Relaxed point defects in SnTaO3 (C2)

Each is one defect in a periodic cell, named by the atoms that it adds and removes. Nearby atoms may have rearranged, and its site needn't be the most stable one. Unless it was free, the lattice is the bulk crystal's, which may come from another functional.

One interstitial P atom (O36PSn12Ta12, charge -3), loosely relaxed in r2SCAN:
61
Lattice="6.9173 0 -6.8711 6.3394 -4.5923 6.8472 -5.3027 -9.1845 0.0096" pbc="T T T"
O 1.792 -8.898 -4.619
O 4.539 -8.249 -4.609
O 1.351 -6.114 -4.575
O 4.431 -4.389 -4.588
O 7.115 -3.599 -4.548
O 4.075 -1.607 -4.526
Ta 6.119 -7.889 -3.489
Ta -1.783 -9.212 -3.36
Ta 3.366 -9.223 -3.417
Ta 0.75 -7.65 -3.429
Ta 6.025 -4.715 -3.409
Ta 8.666 -3.177 -3.397
Ta 3.44 -3.114 -3.436
O 7.684 -8.103 -2.358
O 2.365 -7.966 -2.355
O 2.847 -10.796 -2.27
O -0.195 -8.938 -2.281
O 5.567 -6.326 -2.323
O 0.183 -6.12 -2.334
O 2.386 -4.387 -2.269
O 7.629 -4.437 -2.254
O 4.985 -3.518 -2.285
O 10.19 -3.538 -2.277
O 2.892 -1.618 -2.276
O 4.904 -8.902 -2.201
Sn 10.599 -6.078 -0.076
Sn 7.851 -13.591 -0.017
Sn 8.104 -10.578 -0.024
Sn 5.333 -9.103 -0.005
Sn 5.19 -6.086 -0.014
Sn 2.418 -4.611 -0.006
Sn -2.518 -4.5 -0.025
Sn 2.366 -1.601 -0.023
Sn 2.81 -10.842 0.068
Sn -0.097 -6.485 0.07
Sn 7.928 -4.655 0.085
Sn -0.083 -10.042 0.574
O 0.545 -8.45 1.928
O 5.913 -3.9 2.023
O 4.889 -6.128 2.239
O 8.311 -4.384 2.237
O 2.902 -4.227 2.209
O 2.062 -1.635 2.249
O 5.536 -12.573 2.299
O 2.741 -10.801 2.322
O 5.53 -8.903 2.251
O 2.981 -8.089 2.294
O 8.18 -7.955 2.323
O -0.482 -6.233 2.262
P -0.286 -10.783 2.982
Ta 4.538 -4.448 3.338
Ta 1.883 -12.269 3.354
Ta 1.844 -9.272 3.384
Ta 7.109 -9.157 3.416
Ta 4.461 -7.63 3.431
O 6.08 -7.946 4.52
O 3.996 -6.044 4.528
O 3.42 -12.726 4.555
O 3.416 -8.786 4.627
O 6.065 -4.234 4.581
O 1.833 -10.769 4.762

One interstitial P atom (O36PSn12Ta12, charge -1), loosely relaxed in r2SCAN:
61
Lattice="6.9173 0 -6.8711 6.3394 -4.5923 6.8472 -5.3027 -9.1845 0.0096" pbc="T T T"
O 4.494 -4.435 -4.658
O 1.85 -9.003 -4.625
O 1.346 -6.218 -4.605
O 7.175 -3.457 -4.555
O 4.039 -1.627 -4.586
O 4.542 -8.047 -4.538
Ta 0.787 -7.751 -3.493
Ta 6.107 -4.632 -3.472
Ta 3.445 -3.166 -3.483
Ta 3.47 -9.22 -3.444
Ta 6.137 -7.734 -3.439
Ta 0.816 -4.648 -3.444
Ta 8.761 -3.14 -3.427
Ta 3.465 -0.064 -3.4
O 2.382 -8.051 -2.364
O 5.015 -3.482 -2.395
O 2.786 -1.656 -2.401
O 2.972 -10.785 -2.251
O -0.226 -8.979 -2.294
O 5.104 -9.009 -2.291
O 7.701 -8.074 -2.272
O 0.239 -6.225 -2.334
O 5.596 -6.201 -2.302
O 2.435 -4.462 -2.312
O 7.703 -4.376 -2.268
O 10.365 -3.445 -2.333
Sn 2.36 -1.804 -0.059
Sn 7.984 -10.776 -0.025
Sn 2.861 -10.63 0.024
Sn 5.442 -9.154 -0.033
Sn 10.575 -9.194 -0.016
Sn 0.449 -8.998 -0.031
Sn -0.064 -6.136 -0.038
Sn 5.282 -6.13 -0.012
Sn 10.523 -6.145 -0.002
Sn 2.504 -4.697 0.006
Sn 13.185 -4.655 -0.026
Sn 7.908 -4.487 0.005
P 4.753 -1.967 0.153
O 5.54 -8.991 2.24
O 5.546 -12.683 2.264
O 2.421 -10.793 2.335
O 0.326 -8.883 2.269
O 8.205 -8.093 2.251
O 2.924 -8.033 2.341
O -0.26 -6.202 2.273
O 5.051 -6.205 2.28
O 2.881 -4.416 2.281
O 8.201 -4.387 2.256
O 2.284 -1.622 2.283
O 5.6 -3.505 2.359
Ta 1.868 -12.332 3.449
Ta 4.519 -7.735 3.417
Ta 4.503 -4.635 3.443
Ta 1.864 -9.213 3.464
O 6.117 -8.056 4.517
O 3.451 -12.658 4.559
O 1.293 -10.801 4.581
O 3.497 -9.001 4.594
O 3.97 -6.218 4.568
O 6.125 -4.419 4.621

One interstitial P atom (O36PSn12Ta12, charge +1), loosely relaxed in r2SCAN:
61
Lattice="6.9173 0 -6.8711 6.3394 -4.5923 6.8472 -5.3027 -9.1845 0.0096" pbc="T T T"
O 1.847 -8.954 -4.606
O 7.188 -3.434 -4.571
O 4.005 -1.607 -4.571
O 4.538 -7.985 -4.523
O 1.343 -6.154 -4.545
O 4.548 -4.337 -4.467
Ta 3.458 -9.162 -3.451
Ta 6.206 -4.685 -3.499
Ta 3.4 -3.129 -3.458
Ta 8.773 -3.07 -3.45
Ta 0.813 -7.703 -3.437
Ta 6.12 -7.748 -3.383
Ta 0.776 -4.608 -3.378
Ta 3.482 -0.018 -3.431
O 10.341 -3.424 -2.352
O 2.892 -10.742 -2.315
O -0.201 -8.977 -2.266
O 5.076 -8.986 -2.264
O 7.719 -8.054 -2.312
O 2.409 -7.986 -2.338
O 0.222 -6.182 -2.285
O 5.56 -6.185 -2.292
O 2.425 -4.386 -2.253
O 7.727 -4.34 -2.281
O 3.011 -1.619 -2.262
O 5.109 -3.486 -2.12
P 5.278 -3.453 -0.441
Sn 4.975 -6.23 -0.072
Sn 7.931 -13.739 -0.021
Sn 2.654 -10.653 -0.003
Sn 7.977 -10.725 -0.014
Sn 5.344 -9.253 0.012
Sn -0.03 -9.201 0.008
Sn -0.157 -6.192 -0.044
Sn 10.649 -6.164 -0.016
Sn 2.492 -4.721 0.04
Sn 8.086 -4.383 -0.036
Sn 2.624 -1.631 -0.003
O 4.997 -6.163 2.243
O 8.203 -4.377 2.243
O 2.878 -4.344 2.233
O 5.562 -12.623 2.312
O 2.372 -10.788 2.272
O -2.893 -10.744 2.293
O 0.218 -8.993 2.284
O 5.552 -8.938 2.257
O 2.904 -8.037 2.316
O -0.168 -6.205 2.338
O 5.564 -3.428 2.296
O 8.187 -7.967 2.353
Ta 1.858 -12.319 3.426
Ta 1.841 -9.218 3.416
Ta 4.485 -7.69 3.402
Ta 4.488 -4.595 3.399
O 3.439 -12.652 4.539
O 3.953 -6.168 4.549
O 1.344 -10.787 4.574
O 3.475 -8.979 4.58
O 6.057 -8.021 4.551
O 6.101 -4.378 4.562
Sn 3.641 -9.193 6.753

One interstitial P atom (O36PSn12Ta12, charge +3), loosely relaxed in r2SCAN:
61
Lattice="6.9173 0 -6.8711 6.3394 -4.5923 6.8472 -5.3027 -9.1845 0.0096" pbc="T T T"
O 1.856 -8.93 -4.619
O 1.327 -6.144 -4.565
O 7.185 -3.443 -4.569
O 3.991 -1.607 -4.589
O 4.555 -7.991 -4.515
O 4.537 -4.327 -4.466
Ta 6.192 -4.689 -3.496
Ta 3.368 -3.123 -3.477
Ta 3.46 -9.143 -3.428
Ta 6.136 -7.752 -3.385
Ta 0.816 -7.692 -3.44
Ta 8.755 -3.049 -3.442
Ta 3.491 -0.02 -3.433
O 2.92 -10.72 -2.28
O 7.715 -8.1 -2.301
O 2.396 -7.977 -2.33
O 0.222 -6.164 -2.273
O 5.655 -6.195 -2.258
O 2.372 -4.347 -2.251
O 7.687 -4.29 -2.252
O 10.313 -3.447 -2.346
O 3.044 -1.619 -2.25
O 5.078 -8.963 -2.231
O -0.206 -8.94 -2.246
O 5.003 -3.572 -2.07
P 4.997 -3.639 -0.43
Sn -0.178 -6.202 -0.072
Sn 8.008 -10.767 -0.026
Sn 2.701 -10.612 0.02
Sn 5.382 -9.328 -0.002
Sn 0.05 -9.15 0.008
Sn 5.638 -6.278 0.029
Sn 10.635 -6.185 -0.028
Sn 13.183 -4.584 -0.013
Sn 8.152 -4.397 -0.024
Sn 2.72 -1.41 0.004
Sn 2.354 -4.447 0.053
O 5.538 -8.942 2.203
O 4.984 -6.173 2.21
O 8.21 -4.386 2.234
O 2.867 -4.308 2.21
O 5.571 -12.631 2.304
O 2.356 -10.819 2.267
O -2.921 -10.723 2.29
O 0.233 -8.972 2.256
O 2.891 -8.088 2.288
O 8.16 -7.955 2.328
O -0.195 -6.191 2.309
O 5.563 -3.479 2.295
Ta 1.845 -12.356 3.429
Ta 1.839 -9.251 3.417
Ta 7.093 -9.194 3.446
Ta 4.457 -7.701 3.361
Ta 4.46 -4.608 3.406
O 6.016 -8.033 4.518
O 3.914 -6.192 4.524
O 3.419 -12.694 4.55
O 1.34 -10.817 4.584
O 3.465 -8.992 4.578
O 6.063 -4.386 4.587
Sn 3.634 -9.185 6.727

One interstitial P atom (O36PSn12Ta12, charge -2, atomic moments summing to 0.6 μB), loosely relaxed in r2SCAN:
61
Lattice="6.9173 0 -6.8711 6.3394 -4.5923 6.8472 -5.3027 -9.1845 0.0096" pbc="T T T"
O 1.781 -8.906 -4.605
O 4.517 -8.268 -4.633
O 1.341 -6.121 -4.572
O 4.438 -4.374 -4.588
O 7.128 -3.644 -4.553
O 4.08 -1.585 -4.524
Ta 6.1 -7.889 -3.541
Ta 3.441 -3.096 -3.45
Ta 3.363 -9.245 -3.421
Ta 0.76 -7.648 -3.388
Ta 6.015 -4.708 -3.378
Ta 8.673 -3.202 -3.404
Ta -1.774 -9.199 -3.335
O 7.668 -8.092 -2.414
O 2.869 -10.82 -2.266
O 2.377 -7.994 -2.34
O 5.545 -6.332 -2.337
O 0.222 -6.104 -2.3
O 2.392 -4.375 -2.28
O 10.188 -3.583 -2.276
O 4.975 -3.502 -2.276
O 2.898 -1.612 -2.266
O -0.21 -8.898 -2.222
O 4.915 -8.903 -2.219
O 7.613 -4.423 -2.231
Sn 10.593 -6.036 -0.086
Sn 7.847 -13.622 0.002
Sn 8.075 -10.624 -0.026
Sn 5.319 -9.15 -0.025
Sn 10.628 -9.046 -0.048
Sn 5.229 -6.152 -0.018
Sn 2.586 -4.542 -0.038
Sn 2.385 -1.562 -0.024
Sn 2.807 -10.865 0.055
Sn -0.034 -6.072 0.109
Sn 7.894 -4.652 0.122
Sn -0.069 -10.151 0.605
O 0.491 -8.475 1.842
O 5.931 -3.92 2.024
O 5.53 -8.912 2.233
O 4.883 -6.149 2.224
O 2.922 -4.239 2.199
O 2.047 -1.659 2.241
O 5.553 -12.575 2.328
O 2.72 -10.809 2.311
O 2.96 -8.096 2.283
O 8.182 -7.946 2.312
O -0.48 -6.223 2.261
O 8.322 -4.38 2.253
P -0.297 -10.816 2.997
Ta 4.55 -4.474 3.34
Ta 1.887 -12.276 3.372
Ta 1.824 -9.278 3.361
Ta 7.116 -9.155 3.405
Ta 4.455 -7.655 3.417
O 6.066 -7.974 4.516
O 4.014 -6.068 4.529
O 3.413 -12.718 4.574
O 3.396 -8.795 4.619
O 6.068 -4.243 4.596
O 1.82 -10.758 4.765

One interstitial P atom (O36PSn12Ta12, atomic moments summing to 0.5 μB), loosely relaxed in r2SCAN:
61
Lattice="6.9173 0 -6.8711 6.3394 -4.5923 6.8472 -5.3027 -9.1845 0.0096" pbc="T T T"
O 1.848 -8.996 -4.63
O 4.54 -8.05 -4.559
O 1.34 -6.22 -4.604
O 4.493 -4.43 -4.633
O 7.175 -3.47 -4.557
O 4.01 -1.628 -4.564
Ta 3.474 -9.22 -3.458
Ta 0.795 -7.749 -3.48
Ta 6.136 -7.741 -3.467
Ta 6.109 -4.638 -3.462
Ta 3.445 -3.169 -3.463
Ta 0.809 -4.649 -3.441
Ta 8.757 -3.146 -3.43
Ta 3.468 -0.069 -3.364
O 2.395 -8.054 -2.365
O 5.032 -3.474 -2.369
O 2.975 -10.785 -2.266
O -0.199 -9.003 -2.259
O 5.105 -9.007 -2.305
O 7.704 -8.073 -2.319
O 0.245 -6.226 -2.324
O 5.596 -6.217 -2.313
O 2.43 -4.459 -2.295
O 7.707 -4.38 -2.266
O 10.354 -3.456 -2.334
O 2.827 -1.664 -2.329
Sn 7.976 -10.752 -0.025
Sn 2.941 -10.65 0.022
Sn 10.567 -9.189 -0.017
Sn 5.462 -9.133 -0.04
Sn 0.53 -8.96 -0.043
Sn 10.519 -6.159 -0.002
Sn -0.093 -6.137 -0.035
Sn 5.28 -6.127 -0.023
Sn 2.507 -4.721 -0.006
Sn 13.137 -4.59 -0.028
Sn 7.93 -4.508 0.016
Sn 2.218 -1.836 -0.048
P 4.703 -1.964 0.147
O 5.545 -8.982 2.235
O 0.312 -8.931 2.235
O 5.54 -12.686 2.31
O 2.426 -10.803 2.312
O 8.212 -8.09 2.27
O 2.93 -8.04 2.324
O -0.255 -6.203 2.265
O 5.048 -6.195 2.272
O 2.886 -4.4 2.263
O 8.206 -4.401 2.275
O 2.291 -1.627 2.257
O 5.584 -3.463 2.354
Ta 1.872 -12.332 3.447
Ta 1.875 -9.219 3.443
Ta 4.519 -7.726 3.412
Ta 4.499 -4.629 3.432
O 6.11 -8.055 4.517
O 3.447 -12.659 4.573
O 1.321 -10.797 4.579
O 3.492 -8.989 4.591
O 3.97 -6.207 4.566
O 6.121 -4.413 4.605

One interstitial P atom (O36PSn12Ta12, charge +2, atomic moments summing to 0.6 μB), loosely relaxed in r2SCAN:
61
Lattice="6.9173 0 -6.8711 6.3394 -4.5923 6.8472 -5.3027 -9.1845 0.0096" pbc="T T T"
O 1.851 -8.945 -4.608
O 1.344 -6.148 -4.556
O 7.194 -3.447 -4.576
O 4.003 -1.594 -4.581
O 4.545 -8 -4.517
O 4.54 -4.326 -4.46
Ta 6.203 -4.686 -3.509
Ta 3.381 -3.11 -3.474
Ta -1.817 -9.191 -3.427
Ta 3.456 -9.162 -3.438
Ta 6.121 -7.752 -3.378
Ta 0.818 -7.696 -3.439
Ta 0.775 -4.602 -3.389
Ta 8.77 -3.07 -3.444
O 2.898 -10.743 -2.3
O -0.203 -8.959 -2.26
O 7.715 -8.07 -2.309
O 2.406 -7.985 -2.333
O 0.233 -6.17 -2.279
O 5.587 -6.182 -2.284
O 2.418 -4.367 -2.259
O 7.704 -4.327 -2.27
O 10.329 -3.435 -2.344
O 3.018 -1.609 -2.26
O 5.073 -8.978 -2.239
O 5.082 -3.474 -2.103
P 5.191 -3.423 -0.454
Sn -0.135 -6.193 -0.056
Sn 7.912 -13.746 -0.016
Sn 2.64 -10.659 0.004
Sn 7.984 -10.746 -0.017
Sn 5.352 -9.326 0.01
Sn -0.01 -9.168 0.005
Sn 5.207 -6.246 -0.035
Sn 10.647 -6.167 -0.03
Sn 2.519 -4.675 0.036
Sn 8.028 -4.47 -0.022
Sn 2.659 -1.574 -0.001
O 5.548 -8.946 2.234
O 5.001 -6.168 2.248
O 8.199 -4.38 2.243
O 2.882 -4.337 2.228
O 5.565 -12.61 2.311
O 2.356 -10.799 2.265
O -2.903 -10.745 2.295
O 0.22 -8.981 2.27
O 2.902 -8.056 2.306
O 8.171 -7.949 2.339
O -0.185 -6.204 2.325
O 5.563 -3.451 2.295
Ta 1.851 -12.33 3.433
Ta 1.837 -9.227 3.411
Ta 4.477 -7.7 3.39
Ta 4.478 -4.601 3.409
O 3.433 -12.656 4.541
O 6.047 -8.028 4.537
O 3.941 -6.182 4.548
O 1.343 -10.793 4.579
O 3.469 -8.983 4.581
O 6.087 -4.373 4.582
Sn 3.646 -9.177 6.74

One interstitial C atom (CO36Sn12Ta12, charge +2), loosely relaxed in r2SCAN:
61
Lattice="6.9173 0 -6.8711 6.3394 -4.5923 6.8472 -5.3027 -9.1845 0.0096" pbc="T T T"
O 1.891 -8.886 -4.656
O 1.402 -6.139 -4.567
O 4.426 -4.402 -4.559
O 7.113 -3.692 -4.581
O 4.047 -1.546 -4.492
Ta 8.67 -3.311 -3.461
Ta 3.323 -9.438 -3.413
Ta 6.27 -7.819 -3.418
Ta 0.841 -7.653 -3.423
Ta 6.007 -4.732 -3.398
Ta 0.871 -4.564 -3.434
Ta 3.488 -3.066 -3.374
Ta -1.809 -9.162 -3.315
O 5.027 -9.045 -2.6
O 10.294 -3.427 -2.367
O 2.779 -10.879 -2.303
O 2.424 -8.109 -2.342
O 7.776 -8.013 -2.323
O 5.541 -6.331 -2.292
O 0.332 -6.141 -2.275
O 5.056 -3.489 -2.288
O -0.178 -8.91 -2.188
O 7.655 -4.498 -2.244
O 2.449 -4.35 -2.233
O 2.954 -1.56 -2.18
Sn 2.081 -1.655 -0.072
Sn 7.926 -10.712 -0.023
Sn 10.563 -9.135 0.043
Sn 0.377 -8.854 -0.019
Sn 5.252 -6.146 0.012
Sn 10.463 -6.145 0.041
Sn 0.024 -5.972 -0.017
Sn 2.634 -4.59 -0.013
Sn 7.888 -4.627 0.049
Sn 12.979 -4.537 -0.027
Sn 2.718 -10.771 0.083
Sn 5.326 -9.151 0.152
C -1.738 -9.309 0.692
O -2.073 -8.702 1.77
O -0.468 -6.317 2.238
O 2.085 -1.778 2.231
O 2.498 -10.798 2.325
O 0.451 -8.934 2.254
O 5.586 -8.94 2.262
O 3.044 -8.057 2.322
O 8.249 -7.949 2.346
O 5.079 -6.143 2.306
O 2.857 -4.468 2.256
O 8.221 -4.373 2.314
O 5.568 -3.388 2.346
O 5.584 -12.593 2.384
Ta 2.002 -9.229 3.436
Ta 4.494 -4.565 3.422
Ta 1.861 -12.322 3.474
Ta 4.565 -7.643 3.489
O 6.15 -7.998 4.544
O 3.434 -12.613 4.615
O 1.355 -10.756 4.585
O 3.973 -6.142 4.598
O 6.094 -4.361 4.614
O 3.532 -8.92 4.652

One interstitial C atom (CO36Sn12Ta12, charge +4), loosely relaxed in r2SCAN:
61
Lattice="6.9173 0 -6.8711 6.3394 -4.5923 6.8472 -5.3027 -9.1845 0.0096" pbc="T T T"
O 4.438 -8.49 -4.896
O 7.173 -3.82 -4.718
O 4.518 -4.421 -4.635
O 1.724 -8.86 -4.431
O 1.384 -6.127 -4.433
O 4.108 -1.52 -4.377
Ta 6.081 -7.975 -3.86
Ta 8.682 -3.264 -3.528
Ta 3.586 -3.168 -3.535
Ta 6.074 -4.89 -3.386
Ta 0.858 -4.528 -3.363
Ta 3.334 -9.334 -3.307
Ta -1.706 -9.188 -3.213
Ta 0.883 -7.562 -3.123
O 7.622 -8.155 -2.718
O 5.504 -6.502 -2.576
O 5.087 -9.112 -2.499
O 7.694 -4.537 -2.351
O 10.249 -3.49 -2.391
O 2.856 -10.919 -2.305
O 5.078 -3.689 -2.284
O 2.502 -8.053 -2.155
O 2.468 -4.193 -2.201
O 0.427 -6.008 -2.081
O 3.355 -1.706 -1.958
O -0.128 -8.925 -1.924
C 3.572 -1.874 -0.587
Sn 0.32 -10.179 -0.188
Sn 10.512 -6.195 -0.201
Sn 3.26 -4.145 -0.198
Sn 8.02 -10.544 0.016
Sn 5.43 -9.118 -0.044
Sn 3.103 -11.043 0.133
Sn 5.361 -6.181 0.074
Sn 7.389 -13.402 0.16
Sn 7.984 -4.752 0.178
Sn 0.28 -5.064 0.327
Sn -3.231 -9.791 0.398
O 0.284 -9.216 1.87
O -0.361 -6.353 1.99
O 2.991 -4.221 2.101
O 5.633 -8.907 2.213
O 2.996 -8.171 2.164
O 4.989 -6.169 2.218
O 1.993 -1.686 2.181
O 2.515 -10.961 2.277
O 8.28 -7.949 2.343
O 5.687 -3.51 2.324
O 8.312 -4.473 2.41
O 5.544 -12.438 2.705
Ta 1.903 -9.32 3.228
Ta 4.495 -7.734 3.36
Ta 4.492 -4.581 3.392
Ta 1.893 -12.42 3.567
O 3.419 -8.953 4.519
O 6.031 -7.984 4.533
O 3.917 -6.181 4.506
O 1.426 -10.795 4.562
O 5.989 -4.32 4.695
O 3.372 -12.891 4.8
Sn 3.718 -9.136 6.726

One interstitial C atom (CO36Sn12Ta12), loosely relaxed in r2SCAN:
61
Lattice="6.9173 0 -6.8711 6.3394 -4.5923 6.8472 -5.3027 -9.1845 0.0096" pbc="T T T"
O 1.837 -8.914 -4.608
O 1.303 -6.122 -4.57
O 4.541 -8.001 -4.516
O 7.091 -3.445 -4.486
O 4.074 -1.675 -4.526
O 4.525 -4.419 -4.407
Ta 0.797 -7.666 -3.462
Ta 3.355 -3.2 -3.45
Ta 3.427 -9.141 -3.418
Ta 6.162 -7.853 -3.427
Ta 6.171 -4.784 -3.414
Ta 8.699 -3.056 -3.447
Ta 3.537 -0.089 -3.407
O 10.322 -3.358 -2.384
O 2.851 -10.719 -2.299
O 5.083 -9.058 -2.294
O -0.158 -8.98 -2.271
O 7.725 -8.201 -2.293
O 2.392 -7.931 -2.343
O 5.774 -6.343 -2.255
O 0.15 -6.152 -2.317
O 2.247 -4.327 -2.272
O 7.694 -4.328 -2.233
O 3.07 -1.676 -2.239
O 4.79 -3.991 -1.912
C 4.516 -4.464 -0.659
Sn 2.723 -10.746 0.018
Sn 7.962 -10.679 -0.041
Sn 0.053 -9.184 -0.007
Sn 5.342 -9.179 -0.018
Sn 5.7 -6.155 0.007
Sn 0.005 -6.148 -0.019
Sn 10.753 -6.13 -0.001
Sn 8.199 -4.588 0.025
Sn 2.456 -4.277 -0.019
Sn 2.601 -1.358 0.023
O 5.469 -8.896 2.23
O 4.978 -6.096 2.201
O 2.84 -4.276 2.21
O 5.556 -12.647 2.31
O 2.489 -10.836 2.307
O -2.999 -10.717 2.292
O 0.276 -9.071 2.266
O 2.855 -8.004 2.319
O 8.16 -7.974 2.306
O -0.167 -6.238 2.332
O 8.249 -4.457 2.274
O 5.596 -3.369 2.315
Ta 1.908 -12.379 3.433
Ta 1.908 -9.277 3.42
Ta 7.019 -9.173 3.425
Ta 4.437 -7.596 3.372
Ta 4.465 -4.509 3.36
O 6.005 -7.938 4.501
O 3.901 -6.092 4.509
O 6.099 -4.406 4.544
O 3.469 -12.748 4.571
O 1.424 -10.85 4.588
O 3.503 -8.952 4.574
Sn 1.073 -13.667 6.829
Sn 3.721 -9.179 6.761

One interstitial C atom (CO36Sn12Ta12, charge +1, atomic moments summing to 0.6 μB), loosely relaxed in r2SCAN:
61
Lattice="6.9173 0 -6.8711 6.3394 -4.5923 6.8472 -5.3027 -9.1845 0.0096" pbc="T T T"
Sn 4.242 -4.573 -6.815
O 1.883 -8.933 -4.651
O 1.409 -6.153 -4.567
O 4.427 -4.394 -4.562
O 7.116 -3.667 -4.569
O 4.044 -1.546 -4.503
Ta 3.395 -9.418 -3.458
Ta 6.226 -7.838 -3.422
Ta 0.871 -7.673 -3.411
Ta 6.01 -4.733 -3.41
Ta 0.869 -4.575 -3.444
Ta 8.678 -3.306 -3.441
Ta 3.486 -3.06 -3.374
Ta -1.799 -9.151 -3.334
O 5.043 -9.05 -2.48
O 2.478 -8.084 -2.381
O 10.308 -3.441 -2.356
O 2.819 -10.859 -2.321
O 7.751 -8.023 -2.33
O 5.514 -6.326 -2.305
O 0.351 -6.15 -2.277
O 5.059 -3.483 -2.296
O -0.171 -8.906 -2.189
O 7.653 -4.503 -2.245
O 2.449 -4.348 -2.244
O 2.972 -1.546 -2.188
Sn 2.664 -10.746 0.042
Sn 7.94 -10.739 -0.02
Sn 0.244 -8.869 0.019
Sn 5.267 -6.161 0
Sn 10.472 -6.158 0.035
Sn 0.078 -5.966 -0.006
Sn 7.868 -4.604 0.048
Sn 12.975 -4.573 -0.019
Sn 2.651 -4.545 -0.015
Sn 2.186 -1.602 -0.026
Sn 5.298 -9.17 0.118
C -1.833 -9.165 0.682
O -2.131 -8.644 1.885
O 2.136 -1.798 2.238
O 2.479 -10.798 2.318
O 0.421 -8.956 2.267
O 5.58 -8.955 2.257
O 3.02 -8.053 2.326
O 8.245 -7.947 2.345
O -0.444 -6.313 2.25
O 5.084 -6.16 2.306
O 2.853 -4.483 2.276
O 8.22 -4.38 2.307
O 5.562 -3.404 2.339
O 5.604 -12.597 2.377
Ta 1.979 -9.231 3.435
Ta 4.497 -4.583 3.42
Ta 1.859 -12.323 3.464
Ta 4.558 -7.663 3.478
O 6.143 -8.015 4.537
O 3.444 -12.589 4.583
O 1.339 -10.766 4.579
O 3.525 -8.939 4.643
O 3.973 -6.161 4.592
O 6.102 -4.37 4.606

One interstitial C atom (CO36Sn12Ta12, charge +3, atomic moments summing to 0.7 μB), loosely relaxed in r2SCAN:
61
Lattice="6.9173 0 -6.8711 6.3394 -4.5923 6.8472 -5.3027 -9.1845 0.0096" pbc="T T T"
O 4.435 -8.476 -4.9
O 7.17 -3.798 -4.708
O 4.517 -4.43 -4.632
O 1.728 -8.867 -4.419
O 1.398 -6.134 -4.421
O 4.107 -1.517 -4.382
Ta 6.082 -7.967 -3.872
Ta 8.688 -3.264 -3.524
Ta 3.587 -3.168 -3.544
Ta 6.078 -4.886 -3.385
Ta 0.86 -4.528 -3.367
Ta 3.341 -9.334 -3.311
Ta -1.709 -9.183 -3.222
Ta 0.887 -7.567 -3.117
O 7.622 -8.14 -2.714
O 5.492 -6.499 -2.59
O 5.096 -9.113 -2.522
O 7.704 -4.546 -2.357
O 10.256 -3.481 -2.379
O 2.853 -10.915 -2.313
O 5.09 -3.668 -2.3
O 2.51 -8.051 -2.153
O 2.478 -4.206 -2.23
O 0.422 -6.011 -2.083
O 3.348 -1.703 -1.97
O -0.127 -8.927 -1.939
C 3.572 -1.87 -0.598
Sn 0.314 -10.182 -0.19
Sn 10.475 -6.221 -0.189
Sn 3.231 -4.16 -0.191
Sn 5.449 -9.11 -0.058
Sn 8.009 -10.574 0.036
Sn 3.104 -11.015 0.139
Sn 5.367 -6.183 0.064
Sn 7.374 -13.425 0.165
Sn 7.984 -4.722 0.163
Sn 0.273 -5.048 0.313
Sn -3.233 -9.788 0.385
O 0.284 -9.218 1.885
O -0.351 -6.346 1.994
O 2.985 -4.249 2.136
O 5.635 -8.917 2.221
O 2.989 -8.165 2.165
O 5.002 -6.173 2.233
O 2.019 -1.686 2.181
O 2.51 -10.959 2.294
O 8.271 -7.938 2.338
O 5.678 -3.506 2.34
O 8.311 -4.465 2.419
O 5.549 -12.434 2.699
Ta 1.899 -9.315 3.241
Ta 4.496 -7.738 3.354
Ta 4.49 -4.592 3.41
Ta 1.888 -12.416 3.574
O 3.422 -8.957 4.508
O 6.038 -7.983 4.532
O 3.908 -6.193 4.506
O 1.415 -10.792 4.564
O 5.996 -4.331 4.701
O 3.379 -12.88 4.8
Sn 3.721 -9.167 6.725

One interstitial Ni atom (NiO36Sn12Ta12, charge +2, atomic moments summing to 1.7 μB), loosely relaxed in r2SCAN:
61
Lattice="6.9173 0 -6.8711 6.3394 -4.5923 6.8472 -5.3027 -9.1845 0.0096" pbc="T T T"
O 1.856 -8.929 -4.631
O 1.351 -6.124 -4.579
O 4.531 -8.009 -4.542
O 4.516 -4.315 -4.47
O 7.121 -3.406 -4.493
O 4.025 -1.584 -4.547
Ta 0.819 -7.657 -3.452
Ta 8.742 -3.081 -3.462
Ta -1.813 -9.166 -3.443
Ta 3.46 -9.168 -3.428
Ta 6.116 -7.718 -3.441
Ta 6.119 -4.621 -3.369
Ta 3.462 -3.096 -3.345
O 10.348 -3.432 -2.397
O 2.901 -10.747 -2.299
O 5.066 -8.966 -2.26
O -0.226 -8.896 -2.26
O 7.686 -8.09 -2.323
O 2.391 -8 -2.34
O 0.288 -6.148 -2.272
O 5.61 -6.213 -2.244
O 7.743 -4.352 -2.243
O 2.392 -4.329 -2.2
O 3.016 -1.534 -2.229
O 5.034 -3.517 -2.065
Sn 7.946 -10.766 -0.073
Sn 10.552 -9.155 -0.067
Sn 2.654 -10.71 -0.028
Sn 5.324 -9.288 -0.019
Sn -5.247 -9.177 0.042
Sn 0.119 -9.049 -0.016
Sn 5.463 -6.302 0.011
Sn 10.668 -6.162 0.033
Sn -0.044 -6.066 -0.007
Sn 2.595 -4.595 0.015
Sn 8.055 -4.572 -0.044
Ni 5.129 -3.641 0.002
Sn 2.808 -1.402 0.033
O 5.51 -3.556 2.054
O 2.286 -10.814 2.205
O 0.225 -8.955 2.24
O 5.553 -8.959 2.221
O 4.968 -6.236 2.222
O 2.809 -4.377 2.222
O 8.202 -4.41 2.19
O 5.571 -12.593 2.289
O -2.911 -10.75 2.288
O 2.901 -8.13 2.293
O -0.255 -6.149 2.336
O 8.228 -7.931 2.401
Ta 1.811 -12.368 3.318
Ta 1.812 -9.254 3.431
Ta 7.139 -9.159 3.427
Ta 4.457 -7.747 3.394
Ta 4.427 -4.656 3.372
O 3.378 -12.604 4.443
O 6.049 -4.381 4.449
O 1.276 -10.846 4.518
O 6.027 -8.04 4.528
O 3.897 -6.193 4.507
O 3.429 -9.005 4.604
